Relaxed structures from a DFT study of Hf(NEt2)4 adsorbed on TiN(111), with a full layer of O in the places of the next N, and H on one O in three

They can include metastable forms and reference structures, such as a clean host or a free molecule. Learned potentials proposed many of the starting structures, and made any amorphous part.

A slab (C16H47HfN67O42Ti84), relaxed in r2SCAN+rVV10 with the first 84 atoms held:
257
Lattice="13.6884 0 0 -6.8442 11.8545 0 0 0 34" pbc="T T F"
O 4.563 0 5
O 1.629 0.565 5
O 12.385 1.129 5
O 9.452 1.694 5
O 6.518 2.258 5
O 3.585 2.822 5
O 0.652 3.387 5
O -2.281 3.951 5
O 8.474 4.516 5
O 5.541 5.08 5
O 2.607 5.645 5
O -0.326 6.21 5
O -3.259 6.774 5
O 7.496 7.338 5
O 4.563 7.903 5
O 1.63 8.467 5
O -1.304 9.032 5
O -4.237 9.597 5
O 6.518 10.161 5
O 3.585 10.726 5
O 0.652 11.29 5
Ti 9.126 0 5.95
Ti 6.192 0.565 5.95
Ti 3.259 1.129 5.95
Ti 0.326 1.694 5.95
Ti 11.081 2.258 5.95
Ti 8.148 2.822 5.95
Ti 5.215 3.387 5.95
Ti 2.281 3.951 5.95
Ti -0.652 4.516 5.95
Ti 10.103 5.08 5.95
Ti 7.17 5.645 5.95
Ti 4.237 6.21 5.95
Ti 1.304 6.774 5.95
Ti -1.63 7.338 5.95
Ti -4.563 7.903 5.95
Ti 6.192 8.467 5.95
Ti 3.259 9.032 5.95
Ti 0.326 9.597 5.95
Ti -2.607 10.161 5.95
Ti -5.541 10.726 5.95
Ti 5.215 11.29 5.95
N 0 0 7.17
N 10.755 0.565 7.17
N 7.822 1.129 7.17
N 4.889 1.694 7.17
N 1.956 2.258 7.17
N -0.978 2.822 7.17
N 9.777 3.387 7.17
N 6.844 3.951 7.17
N 3.911 4.516 7.17
N 0.978 5.08 7.17
N -1.956 5.645 7.17
N 8.8 6.21 7.17
N 5.867 6.774 7.17
N 2.933 7.338 7.17
N 0 7.903 7.17
N -2.933 8.467 7.17
N 7.822 9.032 7.17
N 4.889 9.597 7.17
N 1.956 10.161 7.17
N -0.978 10.726 7.17
N -3.911 11.29 7.17
Ti 4.563 0 8.389
Ti 1.629 0.565 8.389
Ti 12.385 1.129 8.389
Ti 9.452 1.694 8.389
Ti 6.518 2.258 8.389
Ti 3.585 2.822 8.389
Ti 0.652 3.387 8.389
Ti -2.281 3.951 8.389
Ti 8.474 4.516 8.389
Ti 5.541 5.08 8.389
Ti 2.607 5.645 8.389
Ti -0.326 6.21 8.389
Ti -3.259 6.774 8.389
Ti 7.496 7.338 8.389
Ti 4.563 7.903 8.389
Ti 1.63 8.467 8.389
Ti -1.304 9.032 8.389
Ti -4.237 9.597 8.389
Ti 6.518 10.161 8.389
Ti 3.585 10.726 8.389
Ti 0.652 11.29 8.389
N 9.124 0.002 9.613
N 6.199 0.564 9.614
N 3.263 1.125 9.613
N 0.325 1.695 9.612
N 11.088 2.259 9.613
N 8.149 2.818 9.612
N 5.214 3.388 9.613
N 2.288 3.952 9.612
N -0.65 4.512 9.612
N 10.102 5.082 9.613
N 7.178 5.644 9.614
N 4.24 6.205 9.611
N 1.302 6.776 9.612
N -1.623 7.338 9.613
N -4.56 7.9 9.612
N 6.192 8.468 9.612
N 3.265 9.033 9.612
N 0.327 9.592 9.613
N -2.607 10.163 9.614
N -5.534 10.725 9.612
N 5.216 11.286 9.612
Ti 10.759 0.562 10.833
Ti 4.897 1.689 10.837
Ti 1.961 2.257 10.832
Ti 9.781 3.384 10.835
Ti 6.85 3.95 10.836
Ti 0.982 5.077 10.833
Ti -1.952 5.644 10.835
Ti 8.806 6.212 10.85
Ti 5.872 6.77 10.834
Ti 2.938 7.336 10.831
Ti -2.926 8.464 10.835
Ti 7.827 9.03 10.834
Ti 4.896 9.593 10.848
Ti 1.962 10.158 10.834
Ti -0.973 10.726 10.838
Ti -3.908 11.288 10.849
Ti -6.839 11.851 10.832
Ti 7.827 1.128 10.855
Ti -0.972 2.822 10.851
Ti 3.917 4.513 10.852
Ti 0.004 7.902 10.851
N 1.644 0.554 12.064
N 12.391 1.139 12.066
N 9.444 1.688 12.065
N 6.53 2.246 12.07
N 3.591 2.833 12.066
N 0.643 3.381 12.066
N -2.268 3.942 12.066
N 8.479 4.521 12.07
N 5.534 5.075 12.065
N 2.62 5.635 12.065
N -0.32 6.22 12.068
N -3.268 6.768 12.069
N 7.511 7.327 12.067
N 4.569 7.914 12.065
N 1.622 8.46 12.064
N -1.29 9.021 12.068
N -4.23 9.606 12.067
N 6.508 10.155 12.065
N 3.594 10.719 12.068
N 0.655 11.3 12.069
N -2.28 11.851 12.072
Ti 3.282 1.206 13.242
Ti 0.393 1.638 13.246
Ti 11.007 2.231 13.244
Ti 5.277 3.335 13.243
Ti 2.205 3.922 13.249
Ti 10.167 5.025 13.247
Ti 7.098 5.613 13.248
Ti 4.257 6.288 13.245
Ti 1.37 6.719 13.246
Ti 6.258 8.414 13.244
Ti 3.183 9.004 13.247
Ti 0.342 9.672 13.248
Ti -2.54 10.11 13.246
Ti -5.617 10.696 13.247
Ti 5.231 11.368 13.247
Ti 6.144 0.545 13.283
Ti 8.159 2.872 13.263
Ti -0.633 4.595 13.25
Ti -1.706 7.311 13.253
Ti -4.544 7.982 13.252
Ti 2.322 11.82 13.252
O 10.767 0.565 14.265
O 4.894 1.692 14.279
O 1.965 2.254 14.269
O 9.787 3.386 14.265
O 6.85 3.949 14.276
O 0.985 5.078 14.27
O -1.951 5.641 14.272
O 5.875 6.769 14.269
O 2.941 7.336 14.268
O -2.926 8.467 14.275
O 7.828 9.03 14.27
O 1.963 10.146 14.254
O -0.97 10.719 14.28
O -6.837 11.851 14.269
O 7.832 1.132 14.41
O -0.972 2.818 14.38
O 3.909 4.519 14.369
O 8.803 6.204 14.384
O 0.006 7.897 14.383
O 4.893 9.594 14.381
O -3.912 11.287 14.352
H -0.966 2.813 15.343
H 3.898 4.516 15.333
H 8.803 6.199 15.347
H 0.007 7.886 15.346
H 4.907 9.582 15.343
H -3.913 11.306 15.316
H 7.867 1.139 15.451
H 2.787 11.654 16.12
H 9.899 2.024 16.281
H 5.702 5.359 16.319
H 3.619 1.123 16.433
H 8.072 3.72 16.436
H 5.946 2.968 16.459
H 1.312 10.853 16.565
H -3.108 10.433 16.719
H 4.251 3.279 16.773
H -0.857 9.672 16.781
C 2.05 11.571 16.925
H 2.076 0.422 16.965
N 8.232 1.033 17.085
C 3.119 0.595 17.249
C 9.267 2.077 17.176
C 5.265 3.418 17.197
C 8.698 3.475 17.297
H 9.512 4.203 17.341
C 5.565 4.913 17.307
C -3.027 11.138 17.568
H 4.754 5.443 17.81
C -0.912 10.012 17.83
H 6.479 5.084 17.878
H 3.163 10.028 17.933
N -1.62 11.292 17.887
H 9.93 1.885 18.032
H 3.117 1.256 18.115
H 8.098 3.592 18.206
H 0.123 10.17 18.162
C 2.761 11.019 18.16
Hf 6.467 0.99 18.31
H -2.48 8.577 18.301
H -3.562 10.644 18.393
N 5.347 2.68 18.451
H 3.598 11.65 18.464
H -0.85 8.031 18.685
C -1.513 8.9 18.687
H 3.478 3.432 18.974
H 2.086 10.924 19.014
C 4.447 3.217 19.457
H 8.701 1.799 19.743
H -1.645 9.224 19.721
H 4.809 4.184 19.835
N 7.073 0.579 20.197
H 3.851 1.309 20.296
C 8.249 1.329 20.628
C 4.217 2.283 20.632
H 0.685 9.722 20.62
H -1.313 11.214 20.832
H 9.027 0.653 21.01
H 5.137 2.115 21.189
H 7.272 3.161 21.244
C -0.338 11.546 21.199
H 3.476 2.71 21.31
C 0.522 10.325 21.516
C 7.967 2.424 21.653
H 8.892 2.938 21.924
H 1.498 10.607 21.915
H 6.305 0.238 22.132
H 0.031 9.698 22.262
H 7.535 2.021 22.57

A slab (C16H47HfN67O42Ti84), relaxed in r2SCAN+rVV10 with the first 84 atoms held:
257
Lattice="13.6884 0 0 -6.8442 11.8545 0 0 0 34" pbc="T T F"
O 4.563 0 5
O 1.629 0.565 5
O 12.385 1.129 5
O 9.452 1.694 5
O 6.518 2.258 5
O 3.585 2.822 5
O 0.652 3.387 5
O -2.281 3.951 5
O 8.474 4.516 5
O 5.541 5.08 5
O 2.607 5.645 5
O -0.326 6.21 5
O -3.259 6.774 5
O 7.496 7.338 5
O 4.563 7.903 5
O 1.63 8.467 5
O -1.304 9.032 5
O -4.237 9.597 5
O 6.518 10.161 5
O 3.585 10.726 5
O 0.652 11.29 5
Ti 9.126 0 5.95
Ti 6.192 0.565 5.95
Ti 3.259 1.129 5.95
Ti 0.326 1.694 5.95
Ti 11.081 2.258 5.95
Ti 8.148 2.822 5.95
Ti 5.215 3.387 5.95
Ti 2.281 3.951 5.95
Ti -0.652 4.516 5.95
Ti 10.103 5.08 5.95
Ti 7.17 5.645 5.95
Ti 4.237 6.21 5.95
Ti 1.304 6.774 5.95
Ti -1.63 7.338 5.95
Ti -4.563 7.903 5.95
Ti 6.192 8.467 5.95
Ti 3.259 9.032 5.95
Ti 0.326 9.597 5.95
Ti -2.607 10.161 5.95
Ti -5.541 10.726 5.95
Ti 5.215 11.29 5.95
N 0 0 7.17
N 10.755 0.565 7.17
N 7.822 1.129 7.17
N 4.889 1.694 7.17
N 1.956 2.258 7.17
N -0.978 2.822 7.17
N 9.777 3.387 7.17
N 6.844 3.951 7.17
N 3.911 4.516 7.17
N 0.978 5.08 7.17
N -1.956 5.645 7.17
N 8.8 6.21 7.17
N 5.867 6.774 7.17
N 2.933 7.338 7.17
N 0 7.903 7.17
N -2.933 8.467 7.17
N 7.822 9.032 7.17
N 4.889 9.597 7.17
N 1.956 10.161 7.17
N -0.978 10.726 7.17
N -3.911 11.29 7.17
Ti 4.563 0 8.389
Ti 1.629 0.565 8.389
Ti 12.385 1.129 8.389
Ti 9.452 1.694 8.389
Ti 6.518 2.258 8.389
Ti 3.585 2.822 8.389
Ti 0.652 3.387 8.389
Ti -2.281 3.951 8.389
Ti 8.474 4.516 8.389
Ti 5.541 5.08 8.389
Ti 2.607 5.645 8.389
Ti -0.326 6.21 8.389
Ti -3.259 6.774 8.389
Ti 7.496 7.338 8.389
Ti 4.563 7.903 8.389
Ti 1.63 8.467 8.389
Ti -1.304 9.032 8.389
Ti -4.237 9.597 8.389
Ti 6.518 10.161 8.389
Ti 3.585 10.726 8.389
Ti 0.652 11.29 8.389
N 9.124 0.002 9.613
N 6.2 0.564 9.613
N 3.261 1.124 9.612
N 0.324 1.695 9.612
N 11.088 2.258 9.613
N 8.15 2.818 9.611
N 5.213 3.389 9.611
N 2.287 3.952 9.612
N -0.65 4.512 9.613
N 10.103 5.082 9.613
N 7.178 5.646 9.611
N 4.238 6.206 9.611
N 1.301 6.776 9.613
N -1.622 7.339 9.614
N -4.56 7.9 9.612
N 6.192 8.469 9.612
N 3.265 9.034 9.614
N 0.328 9.592 9.613
N -2.608 10.163 9.614
N -5.534 10.726 9.612
N 5.215 11.287 9.613
Ti 10.757 0.563 10.837
Ti 4.894 1.689 10.83
Ti 1.958 2.256 10.833
Ti 9.782 3.384 10.834
Ti 6.85 3.952 10.829
Ti 3.914 4.516 10.848
Ti 0.983 5.078 10.835
Ti -1.951 5.644 10.835
Ti 8.806 6.211 10.85
Ti 5.871 6.77 10.832
Ti 2.936 7.338 10.833
Ti -2.927 8.464 10.836
Ti 7.828 9.031 10.834
Ti 4.896 9.594 10.848
Ti 1.959 10.162 10.84
Ti -0.972 10.725 10.838
Ti -3.909 11.288 10.849
Ti -6.839 11.852 10.834
Ti 7.828 1.128 10.853
Ti -0.973 2.821 10.852
Ti 0.006 7.904 10.853
N 1.642 0.553 12.068
N 12.391 1.139 12.067
N 9.444 1.685 12.069
N 6.53 2.248 12.06
N 3.587 2.833 12.062
N 0.643 3.382 12.068
N -2.268 3.942 12.067
N 8.48 4.525 12.065
N 5.532 5.077 12.061
N 2.62 5.635 12.068
N -0.32 6.22 12.07
N -3.267 6.769 12.069
N 7.511 7.327 12.065
N 4.568 7.913 12.065
N 1.621 8.462 12.068
N -1.29 9.022 12.07
N -4.23 9.607 12.069
N 6.51 10.155 12.066
N 3.591 10.721 12.071
N 0.66 11.303 12.074
N -2.286 11.85 12.067
Ti 3.277 1.206 13.245
Ti 0.389 1.639 13.249
Ti 11.009 2.23 13.249
Ti 8.162 2.884 13.242
Ti 5.277 3.338 13.229
Ti 10.169 5.027 13.247
Ti 7.096 5.614 13.246
Ti 4.256 6.288 13.249
Ti 1.369 6.722 13.25
Ti 6.259 8.411 13.244
Ti 3.185 9.006 13.247
Ti -2.542 10.109 13.249
Ti 5.229 11.365 13.246
Ti 6.134 0.539 13.258
Ti 2.205 3.923 13.252
Ti -0.633 4.594 13.253
Ti -1.705 7.312 13.256
Ti -4.544 7.98 13.251
Ti 0.344 9.672 13.252
Ti -5.617 10.697 13.254
Ti 2.333 11.814 13.275
O 4.889 1.694 14.244
O 10.764 0.56 14.271
O 1.964 2.253 14.268
O 9.787 3.385 14.264
O 6.847 3.949 14.261
O 0.986 5.078 14.271
O -1.951 5.64 14.271
O 5.876 6.768 14.268
O 2.941 7.338 14.27
O -2.927 8.467 14.271
O 7.827 9.027 14.27
O 1.967 10.156 14.274
O -0.973 10.725 14.273
O -6.842 11.851 14.274
O 7.815 1.153 14.42
O -0.972 2.821 14.38
O 3.918 4.511 14.381
O 8.801 6.202 14.383
O 0.006 7.901 14.388
O 4.899 9.581 14.353
O -3.904 11.289 14.383
H -0.984 2.808 15.344
H 3.914 4.508 15.344
H 8.783 6.205 15.346
H 4.907 9.603 15.318
H -3.89 11.287 15.346
H 7.767 1.284 15.4
H 0.018 7.902 15.352
H 5.768 2.715 16.104
H 8.623 3.475 16.185
H 5.596 0.232 16.432
H 1.985 8.595 16.433
H 11.981 1.251 16.597
H 10.629 2.346 16.593
H 5.535 11.089 16.6
H 3.934 10.314 16.698
H 1.679 10.95 16.725
H 6.72 4.91 16.754
H 0.08 10.245 16.805
H 4.165 1.109 16.987
C 5.964 2.267 17.081
C 5.229 0.943 17.175
C 8.183 3.372 17.182
C 11.281 1.777 17.263
N 7.401 2.122 17.29
C 4.83 10.585 17.265
C 1.665 8.923 17.426
C 1.035 10.313 17.354
C 7.456 4.668 17.522
H -1.04 3.449 17.587
H 8.183 5.485 17.564
H 5.308 9.676 17.643
H 5.54 2.955 17.831
H 0.963 8.186 17.824
H 9.055 3.291 17.866
N 10.485 0.804 18.002
H 2.542 8.924 18.078
H 5.342 0.491 18.164
C 12.051 2.738 18.168
C 4.405 11.49 18.42
H 6.957 4.631 18.49
Hf 8.515 0.963 18.579
N 0.831 10.963 18.648
H -0.957 2.201 18.831
H 11.36 3.312 18.79
H -0.941 9.904 18.949
H 5.299 11.784 18.991
H 3.791 10.902 19.11
C -0.039 10.199 19.515
H 6.485 2.54 19.794
H 0.442 9.257 19.818
N 8.327 1.797 20.44
H 5.824 0.001 20.506
H 8.027 4.5 20.452
H 10.967 1.015 20.696
C 7.105 2.55 20.699
C -0.46 10.954 20.761
C 7.333 3.999 21.13
H 6.39 4.551 21.131
H 0.409 11.26 21.347
H 3.063 11.569 21.262
H -1.095 10.324 21.387
C 10.287 0.714 21.494
H 6.515 2.043 21.48
C 9.15 1.706 21.633
H 9.569 2.686 21.901
H 7.748 4.055 22.137
H 10.857 0.65 22.422
H 8.51 1.41 22.483

A slab (C16H47HfN67O42Ti84), relaxed in r2SCAN+rVV10 with the first 84 atoms held:
257
Lattice="13.6884 0 0 -6.8442 11.8545 0 0 0 34" pbc="T T F"
O 4.563 0 5
O 1.629 0.565 5
O 12.385 1.129 5
O 9.452 1.694 5
O 6.518 2.258 5
O 3.585 2.822 5
O 0.652 3.387 5
O -2.281 3.951 5
O 8.474 4.516 5
O 5.541 5.08 5
O 2.607 5.645 5
O -0.326 6.21 5
O -3.259 6.774 5
O 7.496 7.338 5
O 4.563 7.903 5
O 1.63 8.467 5
O -1.304 9.032 5
O -4.237 9.597 5
O 6.518 10.161 5
O 3.585 10.726 5
O 0.652 11.29 5
Ti 9.126 0 5.95
Ti 6.192 0.565 5.95
Ti 3.259 1.129 5.95
Ti 0.326 1.694 5.95
Ti 11.081 2.258 5.95
Ti 8.148 2.822 5.95
Ti 5.215 3.387 5.95
Ti 2.281 3.951 5.95
Ti -0.652 4.516 5.95
Ti 10.103 5.08 5.95
Ti 7.17 5.645 5.95
Ti 4.237 6.21 5.95
Ti 1.304 6.774 5.95
Ti -1.63 7.338 5.95
Ti -4.563 7.903 5.95
Ti 6.192 8.467 5.95
Ti 3.259 9.032 5.95
Ti 0.326 9.597 5.95
Ti -2.607 10.161 5.95
Ti -5.541 10.726 5.95
Ti 5.215 11.29 5.95
N 0 0 7.17
N 10.755 0.565 7.17
N 7.822 1.129 7.17
N 4.889 1.694 7.17
N 1.956 2.258 7.17
N -0.978 2.822 7.17
N 9.777 3.387 7.17
N 6.844 3.951 7.17
N 3.911 4.516 7.17
N 0.978 5.08 7.17
N -1.956 5.645 7.17
N 8.8 6.21 7.17
N 5.867 6.774 7.17
N 2.933 7.338 7.17
N 0 7.903 7.17
N -2.933 8.467 7.17
N 7.822 9.032 7.17
N 4.889 9.597 7.17
N 1.956 10.161 7.17
N -0.978 10.726 7.17
N -3.911 11.29 7.17
Ti 4.563 0 8.389
Ti 1.629 0.565 8.389
Ti 12.385 1.129 8.389
Ti 9.452 1.694 8.389
Ti 6.518 2.258 8.389
Ti 3.585 2.822 8.389
Ti 0.652 3.387 8.389
Ti -2.281 3.951 8.389
Ti 8.474 4.516 8.389
Ti 5.541 5.08 8.389
Ti 2.607 5.645 8.389
Ti -0.326 6.21 8.389
Ti -3.259 6.774 8.389
Ti 7.496 7.338 8.389
Ti 4.563 7.903 8.389
Ti 1.63 8.467 8.389
Ti -1.304 9.032 8.389
Ti -4.237 9.597 8.389
Ti 6.518 10.161 8.389
Ti 3.585 10.726 8.389
Ti 0.652 11.29 8.389
N 9.124 0.002 9.612
N 6.199 0.565 9.613
N 3.262 1.125 9.614
N 0.325 1.695 9.613
N 11.089 2.258 9.612
N 8.149 2.818 9.611
N 5.213 3.388 9.613
N 2.288 3.951 9.614
N -0.649 4.512 9.612
N 10.102 5.082 9.612
N 7.177 5.645 9.612
N 4.239 6.205 9.612
N 1.302 6.775 9.613
N -1.623 7.339 9.613
N -4.561 7.9 9.611
N 6.192 8.469 9.612
N 3.266 9.032 9.613
N 0.328 9.592 9.612
N -2.608 10.164 9.613
N -5.534 10.726 9.613
N 5.217 11.286 9.612
Ti 10.759 0.562 10.833
Ti 4.896 1.69 10.837
Ti 1.96 2.256 10.836
Ti 9.783 3.384 10.831
Ti 6.848 3.949 10.833
Ti 0.983 5.077 10.836
Ti -1.952 5.642 10.833
Ti 8.806 6.211 10.848
Ti 5.871 6.771 10.833
Ti 2.937 7.336 10.835
Ti -2.928 8.465 10.833
Ti 7.827 9.03 10.835
Ti 4.895 9.594 10.849
Ti 1.961 10.158 10.834
Ti -0.973 10.726 10.835
Ti -6.838 11.852 10.835
Ti 7.827 1.129 10.851
Ti -0.972 2.821 10.852
Ti 3.916 4.515 10.852
Ti 0.005 7.902 10.851
Ti -3.907 11.289 10.851
N 1.643 0.554 12.07
N 12.392 1.138 12.067
N 9.444 1.687 12.064
N 6.531 2.246 12.069
N 3.591 2.832 12.069
N 0.643 3.381 12.07
N -2.268 3.942 12.065
N 8.48 4.525 12.064
N 5.532 5.075 12.066
N 2.62 5.634 12.07
N -0.319 6.218 12.069
N -3.268 6.768 12.065
N 7.51 7.327 12.066
N 4.569 7.912 12.067
N 1.621 8.46 12.066
N -1.292 9.022 12.064
N -4.231 9.608 12.067
N 6.511 10.155 12.067
N 3.597 10.716 12.066
N 0.657 11.302 12.068
N -2.285 11.852 12.07
Ti 11.009 2.232 13.241
Ti 8.165 2.89 13.248
Ti 5.278 3.334 13.245
Ti 10.168 5.026 13.245
Ti 7.095 5.618 13.248
Ti -1.704 7.31 13.246
Ti -4.544 7.98 13.248
Ti 6.259 8.414 13.246
Ti 3.185 9.004 13.247
Ti 0.344 9.67 13.245
Ti -2.543 10.109 13.244
Ti 5.232 11.366 13.248
Ti 6.128 0.54 13.267
Ti 3.278 1.205 13.253
Ti 0.39 1.639 13.253
Ti 2.206 3.923 13.253
Ti -0.634 4.593 13.254
Ti 4.256 6.287 13.252
Ti 1.37 6.72 13.252
Ti -5.615 10.697 13.255
Ti 2.338 11.805 13.251
O 10.762 0.558 14.265
O 4.895 1.69 14.271
O 1.963 2.254 14.271
O 9.781 3.387 14.259
O 6.853 3.952 14.257
O 0.984 5.078 14.271
O -1.953 5.642 14.269
O 5.875 6.77 14.27
O 2.941 7.338 14.272
O -2.926 8.466 14.268
O 7.829 9.027 14.27
O 1.956 10.157 14.262
O -0.971 10.723 14.263
O -6.841 11.85 14.272
O 7.845 1.133 14.411
O -0.978 2.818 14.383
O 3.917 4.511 14.384
O 8.805 6.205 14.381
O 0.003 7.897 14.373
O 4.901 9.59 14.373
O -3.904 11.285 14.384
H -1.01 2.809 15.346
H 3.913 4.492 15.347
H 8.805 6.21 15.344
H -0.027 7.921 15.336
H 4.907 9.589 15.337
H -3.886 11.28 15.348
H 7.935 1.163 15.381
H 10.809 1.635 16.343
H 3.195 9.794 16.343
H 8.217 3.417 16.37
H -1.681 8.887 16.38
H 5.966 2.21 16.469
H -0.118 9.704 16.62
H -2.054 11.288 16.588
H 3.219 11.5 16.643
H 10.537 3.342 16.689
H 5.903 3.946 16.766
H 1.398 8.038 16.946
C 10.777 2.379 17.142
C -1.072 9.45 17.092
C 3.308 10.534 17.146
H 5.477 10.675 17.06
C 6.269 2.997 17.164
C 7.776 3.07 17.315
H 3.095 7.766 17.292
C -1.8 10.716 17.498
H 11.767 2.449 17.605
N 8.373 1.808 17.728
C 2.117 7.903 17.755
C 4.692 10.419 17.781
H -0.873 8.827 17.968
H -2.751 10.433 17.97
H 5.785 2.813 18.124
H 8.026 3.842 18.066
N 2.199 10.399 18.078
C 9.75 1.996 18.203
H 4.891 9.411 18.153
H 1.87 6.982 18.288
N -1.028 11.553 18.404
H 4.791 11.109 18.624
Hf 7.817 0.062 18.667
H 4.167 0.986 18.651
H 10.093 1.064 18.686
C 2.097 9.09 18.715
H 9.759 2.757 19
C 4.951 0.507 19.26
H 1.159 9.068 19.29
H 2.9 8.946 19.456
H 5.53 1.335 19.688
H -3.106 10.737 20.057
H 7.39 2.339 20.413
C -2.521 11.587 20.413
N 8.093 0.403 20.665
H 3.658 0.374 20.998
H 2.176 10.442 21.042
H -1.737 11.21 21.071
C 7.701 1.684 21.238
H 9.708 2.487 21.422
C 1.849 11.322 21.603
H 6.814 1.58 21.885
C 8.798 2.402 22.02
H 2.765 11.745 22.042
H 8.468 3.407 22.292
H 0.038 10.377 22.327
C 0.923 10.872 22.73
H 9.049 1.878 22.944
H 0.59 11.714 23.339
H 1.438 10.169 23.39
